Relaxed crystal structures

PdI2Br2 (P2/c), relaxed in rev-vdW-DF2:
{"group": "P2/c", "cell": {"a": 6.155, "b": 7.676, "c": 6.562, "beta": 105.76}, "sites": [["Pd", "2e", 0, 0.1231, 0.25], ["Br", "4g", 0.2367, 0.1182, 0.9927], ["I", "4g", 0.268, 0.3693, 0.4756]]}

PdI2Br2 (Cmmm), relaxed in rev-vdW-DF2:
{"group": "Cmmm", "cell": {"a": 9.62, "b": 8.713, "c": 3.693}, "sites": [["Pd", "2a", 0, 0, 0], ["Br", "4h", 0.177, 0, 0.5], ["I", "4i", 0, 0.3318, 0]]}

PdBr4 (Cmmm), relaxed in rev-vdW-DF2:
{"group": "Cmmm", "cell": {"a": 8.642, "b": 8.109, "c": 3.72}, "sites": [["Pd", "2a", 0, 0, 0], ["Br", "4h", 0.1967, 0, 0.5], ["Br", "4i", 0, 0.3113, 0]]}

PdI2Br2 (Pbam), relaxed in rev-vdW-DF2:
{"group": "Pbam", "cell": {"a": 8.047, "b": 9.348, "c": 4.033}, "sites": [["Pd", "2a", 0, 0, 0], ["Br", "4g", 0.1934, 0.4492, 0], ["I", "4h", 0.0591, 0.1889, 0.5]]}
